Relaxed structures from a DFT study of S on N's site at the threading screw (c-type) dislocation in GaN (P63mc)

They can include metastable forms and reference structures, such as a clean host or a free molecule. Learned potentials proposed many of the starting structures, and made any amorphous part.

The defect in the dipole's cell (Ga336N335S, net moment 1 μB), relaxed in r2SCAN:
672
Lattice="17.5781 -19.2567 2.5678 20.6375 19.2567 -2.5087 0 0 10.3674" pbc="T T T"
N 15.401 13.282 -1.386
N 16.972 10.529 -1.336
N 23.314 10.566 -1.304
N 24.902 13.326 -1.29
N 20.142 10.552 -1.241
N 18.558 13.309 -1.183
N 21.73 13.322 -1.157
N 23.306 16.09 -0.986
Ga 13.748 8.698 -0.915
Ga 26.52 8.726 -0.888
N 20.137 16.078 -0.939
Ga 15.354 11.439 -0.795
Ga 15.339 5.95 -0.659
Ga 24.906 5.997 -0.684
Ga 16.941 8.699 -0.682
Ga 23.324 8.731 -0.669
Ga 24.929 11.474 -0.731
Ga 20.133 8.717 -0.598
Ga 18.54 11.456 -0.615
Ga 21.734 11.469 -0.595
Ga 16.949 14.2 -0.563
Ga 18.534 5.964 -0.511
Ga 21.723 5.979 -0.517
Ga 20.139 14.208 -0.453
Ga 23.33 14.219 -0.506
Ga 23.302 3.242 -0.357
Ga 16.941 3.214 -0.33
Ga 20.126 3.226 -0.284
N 4.257 3.243 -0.249
Ga 18.546 16.95 -0.228
Ga 21.723 16.962 -0.218
Ga 12.193 0.462 0.019
Ga 15.372 0.466 -0.011
Ga 18.546 0.47 -0.002
Ga 21.701 0.482 0.001
N 32.795 3.187 0.033
N 7.499 3.233 0.058
N 9.266 0.389 0.233
Ga 2.643 2.289 0.236
Ga 23.365 -2.267 0.367
Ga 5.835 2.288 0.354
Ga 34.463 2.26 0.401
N 28.248 -3.195 0.494
Ga 13.819 -2.286 0.479
N 9.053 5.954 0.502
N 31.224 5.952 0.483
Ga 26.548 -2.241 0.597
Ga 31.224 2.193 0.696
N 29.554 3.184 0.679
N 10.619 8.709 0.696
N 29.658 8.727 0.737
Ga 24.969 -5.023 0.777
N 8.95 -3.15 0.776
N 10.739 3.217 0.807
N 7.433 -5.929 0.92
Ga 12.242 -5.027 0.907
Ga 10.634 -2.246 0.937
Ga 9.052 2.386 0.872
Ga 7.396 5.034 0.873
Ga 32.867 5.005 0.857
N 28.058 5.968 0.93
N 12.219 5.949 0.971
N 13.789 8.702 1.04
Ga 10.65 -7.776 1.142
Ga 26.563 -7.787 1.08
Ga 8.986 7.782 1.15
N 26.484 8.734 1.068
Ga 28.138 -5.025 1.189
N 31.439 -3.217 1.158
N 15.392 11.44 1.159
N 24.901 11.497 1.224
N 5.822 -3.167 1.317
N 26.403 3.266 1.324
Ga 29.701 5.011 1.318
N 15.364 5.924 1.298
N 24.87 5.99 1.27
N 16.96 8.689 1.272
N 23.302 8.735 1.285
N 18.553 11.465 1.339
Ga 29.739 -7.795 1.449
Ga 9.065 -4.988 1.363
N 13.792 3.14 1.437
Ga 10.581 5.027 1.391
N 18.54 5.938 1.443
N 21.711 5.958 1.437
N 20.131 8.711 1.355
N 21.724 11.485 1.358
N 16.981 14.222 1.391
N 23.314 14.252 1.449
Ga 7.48 -7.775 1.499
N 34.548 -3.179 1.535
Ga 29.773 -2.393 1.55
N 27.624 0.552 1.544
Ga 12.161 7.79 1.537
Ga 28.115 7.804 1.545
N 20.143 14.236 1.5
N 16.957 3.169 1.627
N 23.286 3.201 1.598
Ga 13.754 10.539 1.65
Ga 31.353 -5.076 1.693
N 7.169 -0.374 1.663
N 20.127 3.186 1.671
Ga 26.525 10.566 1.716
N 18.559 16.992 1.726
N 21.724 17.001 1.737
Ga 5.882 -5.034 1.786
N 4.181 -0.393 1.808
S 29.762 -0.123 1.848
Ga 28.008 2.362 1.829
Ga 26.494 5.106 1.814
Ga 15.343 7.785 1.84
Ga 24.917 7.831 1.847
Ga 7.404 -2.255 1.89
N 1.057 -0.413 1.859
N 33.025 -0.377 1.885
N 36.141 -0.421 1.93
N 15.398 0.396 1.944
N 24.828 0.426 1.927
Ga 13.746 5.029 1.868
Ga 16.951 10.526 1.896
Ga 23.332 10.567 1.928
Ga 15.373 13.253 1.85
Ga 24.934 13.317 1.939
N 12.244 0.291 1.974
N 18.557 0.42 1.953
N 21.708 0.431 1.956
Ga 18.54 7.792 1.996
Ga 21.731 7.811 1.998
Ga 20.14 10.548 1.99
Ga 18.549 13.284 2.047
Ga 12.224 2.22 2.053
Ga 16.941 5.044 2.095
Ga 23.318 5.072 2.074
Ga 21.739 13.303 2.073
Ga 4.261 -2.281 2.191
Ga 32.947 -2.292 2.172
N 2.634 2.352 2.192
Ga 20.132 5.055 2.157
Ga 23.333 16.055 2.242
N 15.404 -16.031 2.318
N 18.62 -16.021 2.256
N 17.004 -2.339 2.273
N 20.189 -2.33 2.253
N 23.381 -2.328 2.327
Ga 8.809 0.344 2.308
Ga 15.369 2.288 2.315
Ga 24.89 2.328 2.252
N 5.814 2.381 2.303
Ga 20.141 16.039 2.29
N 13.83 -2.363 2.431
Ga 18.545 2.301 2.391
Ga 21.721 2.313 2.383
N 34.482 2.348 2.363
N 17.006 -13.291 2.508
N 20.217 -13.283 2.512
N 18.605 -5.076 2.48
N 21.802 -5.07 2.527
N 18.609 -10.551 2.607
N 17.008 -7.817 2.629
N 20.209 -7.811 2.614
N 15.413 -5.085 2.582
N 26.604 -2.327 2.573
Ga 2.626 0.463 2.594
Ga 5.729 0.475 2.586
N 13.79 -13.301 2.664
N 23.429 -13.286 2.691
N 15.403 -10.558 2.687
N 21.816 -10.546 2.683
N 25 -5.056 2.732
Ga 16.985 -0.456 2.695
Ga 20.141 -0.448 2.694
Ga 23.284 -0.436 2.713
Ga 26.413 -0.414 2.72
Ga 34.598 0.447 2.705
Ga 37.707 0.455 2.678
N 31.305 2.435 2.679
Ga 17.027 -16.973 2.81
N 13.81 -7.822 2.796
N 23.411 -7.803 2.753
Ga 13.836 -0.461 2.75
N 8.968 2.271 2.828
N 7.426 5.063 2.826
N 32.866 5.105 2.812
N 12.198 -10.547 2.914
N 25.017 -10.547 2.916
N 12.23 -5.095 2.859
N 10.678 -2.423 2.897
Ga 31.69 0.598 2.869
N 26.601 -7.793 3.036
Ga 18.601 -3.206 2.972
Ga 21.781 -3.197 3.004
Ga 4.214 3.216 2.978
Ga 15.422 -14.229 3.134
Ga 18.613 -14.22 3.064
Ga 21.799 -14.218 3.148
N 10.61 -7.776 3.099
N 28.195 -5.048 3.148
Ga 15.435 -3.215 3.063
Ga 10.716 -0.537 3.107
N 9.033 7.771 3.107
Ga 17.018 -11.473 3.24
Ga 20.204 -11.465 3.241
Ga 17.021 -5.965 3.201
Ga 20.2 -5.956 3.178
Ga 24.974 -3.171 3.168
Ga 32.927 3.245 3.248
Ga 15.428 -8.725 3.343
Ga 18.611 -8.715 3.256
Ga 21.795 -8.708 3.321
Ga 23.382 -5.945 3.306
N 9.012 -4.994 3.324
Ga 7.383 3.182 3.271
N 29.644 5.029 3.277
Ga 13.827 -11.477 3.392
Ga 23.386 -11.465 3.402
N 29.784 -7.792 3.406
Ga 13.85 -5.98 3.383
Ga 12.299 -3.245 3.363
N 10.627 4.974 3.352
Ga 24.973 -8.708 3.537
N 7.436 -7.757 3.456
N 29.916 -2.479 3.499
N 12.203 7.756 3.495
N 28.07 7.793 3.502
Ga 12.238 -8.712 3.572
Ga 26.55 -5.946 3.605
N 31.42 -5.09 3.643
N 13.79 10.532 3.605
Ga 10.649 -11.478 3.686
Ga 10.655 -5.939 3.727
N 5.849 -4.982 3.744
Ga 28.168 -3.213 3.713
Ga 8.981 5.929 3.726
Ga 31.294 5.945 3.709
N 26.49 10.563 3.672
N 7.433 -2.172 3.849
N 27.979 2.277 3.779
N 13.793 4.988 3.825
N 26.458 5.058 3.769
N 15.374 7.766 3.795
N 24.892 7.81 3.801
N 16.967 10.537 3.849
N 15.382 13.302 3.802
Ga 9.065 -8.699 3.903
Ga 28.148 -8.71 3.87
Ga 29.661 3.198 3.87
N 18.55 7.781 3.949
Ga 10.572 8.703 3.923
N 20.14 10.553 3.943
N 23.313 10.566 3.881
N 24.9 13.327 3.894
Ga 29.743 -5.962 4.038
Ga 9.082 -3.168 3.981
N 12.239 2.177 3.998
Ga 10.565 3.14 4
N 16.961 5.014 4.049
N 23.299 5.044 4.028
N 21.722 7.798 3.951
Ga 29.704 8.716 3.965
N 18.552 13.312 4.001
N 21.727 13.324 4.027
Ga 7.481 -5.934 4.147
N 32.992 -2.271 4.123
N 4.263 -2.233 4.147
N 20.133 5.029 4.11
Ga 29.838 -0.671 4.206
N 24.868 2.288 4.207
Ga 12.152 5.935 4.199
Ga 28.112 5.966 4.159
N 20.127 16.082 4.245
N 23.302 16.091 4.198
N 15.376 2.247 4.269
N 18.548 2.265 4.345
N 21.717 2.276 4.338
Ga 13.748 8.701 4.268
Ga 26.523 8.725 4.295
Ga 31.39 -3.31 4.411
Ga 15.346 11.452 4.388
Ga 5.903 -3.178 4.543
N 2.662 0.503 4.547
N 5.858 0.537 4.518
Ga 26.502 3.259 4.545
Ga 15.34 5.951 4.525
Ga 24.914 5.992 4.503
Ga 16.939 8.703 4.502
Ga 23.326 8.73 4.516
Ga 24.928 11.474 4.453
N 16.965 -0.493 4.649
N 20.141 -0.485 4.648
N 37.701 0.494 4.631
Ga 20.133 8.718 4.586
Ga 18.538 11.458 4.569
Ga 21.733 11.47 4.589
Ga 16.941 14.204 4.621
N 13.77 -0.511 4.706
N 23.294 -0.481 4.666
N 26.401 -0.464 4.679
N 34.541 0.484 4.66
Ga 13.738 3.201 4.66
Ga 18.535 5.964 4.673
Ga 21.726 5.98 4.667
Ga 20.134 14.21 4.731
Ga 23.328 14.22 4.678
N 17.029 -16.916 4.767
Ga 34.536 -3.237 4.757
N 31.4 0.429 4.755
Ga 23.316 3.245 4.825
N 18.59 -3.23 4.927
Ga 7.512 -0.405 4.903
Ga 28.018 0.516 4.861
N 4.259 3.244 4.935
Ga 16.945 3.214 4.854
Ga 20.133 3.226 4.899
N 18.614 -14.172 5.018
N 15.386 -3.236 5.019
N 21.794 -3.225 4.961
Ga 4.271 -0.45 5.044
Ga 18.53 16.952 4.957
Ga 21.716 16.962 4.967
N 15.418 -14.174 5.089
N 21.808 -14.164 5.102
N 20.207 -5.966 5.132
N 25.007 -3.217 5.131
Ga 1.08 -0.463 5.092
Ga 32.976 -0.528 5.148
N 10.465 -0.407 5.087
Ga 24.862 0.521 5.146
N 17.011 -11.44 5.194
N 20.213 -11.436 5.194
N 18.61 -8.703 5.209
N 17.002 -5.969 5.155
Ga 36.126 -0.479 5.167
Ga 12.195 0.462 5.203
Ga 15.375 0.467 5.173
Ga 18.553 0.471 5.183
Ga 21.72 0.484 5.188
N 7.5 3.233 5.242
N 32.844 3.227 5.207
N 13.811 -11.435 5.347
N 15.406 -8.704 5.296
N 21.815 -8.703 5.275
N 13.793 -5.967 5.339
N 23.416 -5.962 5.262
N 12.164 -3.21 5.326
N 23.414 -11.445 5.356
N 9.266 0.389 5.418
Ga 2.646 2.29 5.42
Ga 15.448 -16.05 5.544
Ga 18.621 -16.046 5.485
N 12.199 -8.705 5.528
N 25.017 -8.713 5.493
Ga 16.999 -2.286 5.502
Ga 20.184 -2.28 5.481
Ga 5.836 2.288 5.538
N 10.609 -11.465 5.643
N 26.619 -5.952 5.564
Ga 23.37 -2.264 5.553
Ga 34.484 2.266 5.589
Ga 17.023 -13.298 5.738
Ga 20.202 -13.292 5.742
N 10.591 -5.939 5.686
Ga 18.606 -5.036 5.71
N 28.252 -3.167 5.667
Ga 13.82 -2.285 5.663
N 9.054 5.954 5.686
N 31.236 5.958 5.669
Ga 18.611 -10.543 5.838
N 28.198 -8.723 5.827
Ga 20.203 -7.787 5.845
Ga 15.422 -5.041 5.812
Ga 21.792 -5.029 5.757
Ga 26.555 -2.248 5.776
N 29.595 3.2 5.825
Ga 13.849 -13.288 5.89
Ga 23.382 -13.298 5.918
Ga 15.429 -10.543 5.917
Ga 21.796 -10.54 5.913
N 9.021 -8.703 5.859
Ga 17.018 -7.791 5.86
Ga 31.284 2.273 5.864
N 10.62 8.708 5.88
N 29.658 8.725 5.922
Ga 13.832 -7.794 6.026
Ga 23.389 -7.784 5.982
N 29.79 -5.949 5.994
Ga 24.973 -5.015 5.962
N 8.949 -3.149 5.96
N 10.74 3.217 5.991
Ga 12.24 -10.547 6.141
Ga 24.98 -10.549 6.143
N 7.433 -5.929 6.104
Ga 12.242 -5.026 6.091
Ga 10.634 -2.246 6.121
Ga 9.053 2.386 6.056
Ga 7.397 5.034 6.056
Ga 32.884 5.023 6.052
N 28.07 5.958 6.115
N 12.22 5.948 6.155
N 13.791 8.7 6.224
Ga 10.65 -7.774 6.326
Ga 26.566 -7.779 6.263
N 31.377 -3.163 6.349
Ga 8.986 7.782 6.333
N 26.487 8.728 6.251
N 15.392 11.442 6.341
Ga 28.147 -4.994 6.371
N 24.902 11.494 6.408
Ga 9.065 -4.988 6.547
N 5.819 -3.167 6.501
N 26.485 3.175 6.501
Ga 29.714 5.008 6.503
N 15.367 5.923 6.482
N 24.895 5.958 6.456
N 16.962 8.689 6.455
N 20.135 8.707 6.539
N 23.311 8.723 6.469
N 18.555 11.464 6.522
N 21.727 11.48 6.542
Ga 29.737 -7.786 6.632
N 13.795 3.139 6.621
Ga 10.582 5.026 6.574
N 18.545 5.935 6.627
N 21.722 5.949 6.621
N 16.984 14.223 6.574
N 23.315 14.251 6.633
Ga 7.48 -7.774 6.683
N 34.53 -3.175 6.714
Ga 29.73 -2.199 6.737
Ga 12.162 7.789 6.721
Ga 28.116 7.796 6.729
N 20.144 14.235 6.684
N 7.167 -0.374 6.847
N 16.963 3.167 6.811
N 23.321 3.184 6.783
Ga 13.756 10.537 6.833
Ga 31.326 -5.037 6.874
N 28.239 0.358 6.866
N 20.141 3.181 6.855
Ga 26.525 10.561 6.9
N 18.561 16.991 6.91
N 21.725 17.001 6.92
Ga 5.881 -5.034 6.97
N 1.04 -0.412 7.045
N 4.175 -0.392 6.993
Ga 28.119 2.295 7.005
Ga 26.523 5.055 6.988
Ga 15.344 7.783 7.024
Ga 24.928 7.811 7.028
Ga 15.375 13.255 7.028
Ga 7.402 -2.255 7.074
N 32.924 -0.396 7.091
N 36.093 -0.416 7.121
N 15.404 0.395 7.128
N 18.573 0.419 7.138
N 21.753 0.425 7.142
N 24.947 0.412 7.101
Ga 13.748 5.029 7.051
Ga 16.952 10.526 7.078
Ga 23.335 10.559 7.11
Ga 24.935 13.315 7.122
N 29.53 -0.275 7.208
N 12.247 0.291 7.158
Ga 12.226 2.22 7.237
Ga 18.542 7.791 7.18
Ga 21.736 7.805 7.182
Ga 20.142 10.545 7.173
Ga 18.55 13.284 7.231
Ga 16.944 5.042 7.279
Ga 20.138 5.052 7.341
Ga 23.33 5.059 7.259
Ga 21.741 13.3 7.256
N 18.625 -16.02 7.44
Ga 4.258 -2.281 7.375
N 20.199 -2.329 7.436
Ga 32.917 -2.309 7.363
Ga 24.929 2.31 7.446
N 2.629 2.352 7.376
Ga 23.333 16.055 7.425
N 15.418 -16.026 7.501
N 17.009 -2.339 7.457
N 23.404 -2.329 7.511
Ga 8.808 0.344 7.492
Ga 15.373 2.288 7.499
N 34.456 2.338 7.547
N 5.811 2.38 7.487
Ga 20.142 16.038 7.473
N 13.832 -2.363 7.614
Ga 18.553 2.3 7.575
Ga 21.739 2.308 7.567
N 17.011 -13.288 7.692
N 20.219 -13.282 7.696
N 18.608 -5.074 7.664
N 21.806 -5.066 7.711
N 26.643 -2.375 7.746
N 13.802 -13.288 7.848
N 18.611 -10.549 7.791
N 17.01 -7.815 7.813
N 20.211 -7.808 7.798
N 15.415 -5.084 7.765
Ga 2.616 0.462 7.778
Ga 5.725 0.474 7.77
N 31.242 2.417 7.835
N 23.43 -13.286 7.875
N 15.407 -10.553 7.871
N 21.817 -10.545 7.867
N 23.412 -7.802 7.936
N 25.004 -5.056 7.917
Ga 13.839 -0.461 7.934
Ga 16.994 -0.455 7.878
Ga 26.535 -0.457 7.87
Ga 20.165 -0.447 7.876
Ga 23.347 -0.436 7.895
Ga 34.515 0.441 7.898
Ga 31.395 0.534 7.861
Ga 37.678 0.453 7.861
Ga 17.035 -16.972 7.996
N 13.811 -7.82 7.979
N 12.23 -5.094 8.043
N 8.967 2.271 8.012
N 7.425 5.062 8.01
N 32.852 5.07 8.008
N 12.201 -10.543 8.098
N 25.018 -10.548 8.099
N 10.679 -2.423 8.081
Ga 18.616 -14.219 8.248
N 26.602 -7.796 8.219
Ga 15.438 -3.213 8.247
Ga 18.608 -3.204 8.156
Ga 21.794 -3.192 8.189
Ga 4.21 3.214 8.162
Ga 15.428 -14.225 8.319
Ga 21.8 -14.218 8.332
N 10.61 -7.776 8.283
N 28.204 -5.062 8.332
Ga 10.717 -0.537 8.29
N 9.032 7.769 8.291
Ga 17.02 -11.471 8.425
Ga 20.205 -11.464 8.425
Ga 18.613 -8.713 8.44
Ga 17.024 -5.963 8.385
Ga 20.203 -5.953 8.362
Ga 24.994 -3.17 8.364
Ga 32.876 3.189 8.439
Ga 15.43 -8.722 8.527
Ga 21.796 -8.707 8.505
Ga 23.385 -5.944 8.489
N 9.012 -4.994 8.508
Ga 12.3 -3.244 8.546
Ga 7.381 3.182 8.455
N 10.626 4.973 8.536
N 29.629 5.018 8.468
Ga 13.832 -11.47 8.578
Ga 23.387 -11.465 8.586
N 7.436 -7.758 8.64
N 29.786 -7.796 8.589
Ga 13.851 -5.978 8.566
Ga 24.974 -8.709 8.72
N 29.925 -2.45 8.696
N 12.203 7.754 8.679
N 28.068 7.793 8.685
Ga 12.239 -8.71 8.756
Ga 26.554 -5.949 8.785
N 31.417 -5.083 8.824
N 13.792 10.528 8.789
Ga 10.651 -11.474 8.87
Ga 10.655 -5.939 8.91
N 5.849 -4.983 8.928
Ga 28.195 -3.233 8.89
N 26.446 5.057 8.941
Ga 8.98 5.928 8.91
Ga 31.286 5.934 8.892
N 26.49 10.563 8.855
N 7.434 -2.172 9.032
N 27.92 2.278 8.957
N 13.791 4.987 9.009
N 15.375 7.765 8.979
N 24.891 7.811 8.981
Ga 9.065 -8.701 9.086
Ga 28.149 -8.711 9.053
Ga 29.609 3.197 9.09
N 18.551 7.779 9.132
N 21.722 7.797 9.135
Ga 10.571 8.7 9.107
Ga 29.702 8.714 9.148
Ga 29.75 -5.968 9.222
Ga 9.082 -3.169 9.164
N 12.237 2.177 9.181
Ga 10.563 3.139 9.183
N 16.959 5.013 9.233
N 23.294 5.041 9.211
Ga 7.481 -5.935 9.331
N 33.002 -2.276 9.308
N 4.263 -2.233 9.331
Ga 29.687 -0.642 9.29
N 20.13 5.029 9.293
Ga 28.099 5.969 9.342
N 24.848 2.274 9.398
Ga 12.151 5.933 9.383
N 15.373 2.246 9.452
N 18.543 2.264 9.528
N 21.705 2.274 9.52
Ga 31.398 -3.299 9.584
Ga 5.903 -3.179 9.726
N 2.659 0.503 9.729
N 5.857 0.537 9.701
Ga 26.463 3.276 9.74
N 16.959 -0.495 9.832
N 20.127 -0.488 9.828
N 23.261 -0.49 9.841
N 26.289 -0.55 9.791
N 31.326 0.389 9.794
N 34.519 0.481 9.844
N 37.693 0.493 9.812
Ga 13.736 3.201 9.843
Ga 34.539 -3.236 9.945
N 13.768 -0.512 9.889
N 17.018 -16.917 9.952
Ga 27.869 0.514 10.016
N 18.587 -3.232 10.11
N 21.789 -3.23 10.144
Ga 7.512 -0.404 10.086
N 18.61 -14.174 10.202
N 15.385 -3.237 10.203
Ga 4.27 -0.45 10.226
N 15.411 -14.183 10.274
N 21.806 -14.165 10.285
N 17 -5.972 10.339
N 20.205 -5.968 10.316
N 25.003 -3.231 10.324
Ga 1.075 -0.462 10.272
Ga 32.911 -0.501 10.273
Ga 36.111 -0.477 10.341
N 10.464 -0.408 10.27
Ga 24.829 0.497 10.335
N 17.008 -11.444 10.378
N 20.21 -11.438 10.378
N 18.608 -8.706 10.393
N 23.412 -5.968 10.446
N 13.805 -11.448 10.532
N 23.412 -11.447 10.54
N 15.403 -8.71 10.481
N 21.813 -8.705 10.459
N 13.793 -5.969 10.523
N 12.163 -3.211 10.51
Ga 15.427 -16.061 10.728
Ga 18.612 -16.049 10.669
N 12.198 -8.709 10.713
N 25.014 -8.717 10.676
N 26.614 -5.964 10.745
Ga 16.997 -2.287 10.686
Ga 20.181 -2.282 10.664
N 10.607 -11.473 10.827
Ga 17.017 -13.303 10.921
Ga 20.199 -13.295 10.926
N 10.591 -5.94 10.87
Ga 18.604 -5.038 10.894
Ga 21.789 -5.032 10.94
Ga 18.608 -10.545 11.021
N 9.021 -8.705 11.042
N 28.197 -8.726 11.011
Ga 17.016 -7.795 11.044
Ga 20.201 -7.789 11.028
Ga 15.421 -5.042 10.996
Ga 13.836 -13.306 11.075
Ga 23.38 -13.3 11.102
Ga 15.424 -10.55 11.101
Ga 21.794 -10.542 11.097
Ga 13.831 -7.797 11.21
Ga 23.386 -7.788 11.165
N 29.795 -5.958 11.182
Ga 12.237 -10.553 11.325
Ga 24.978 -10.552 11.327
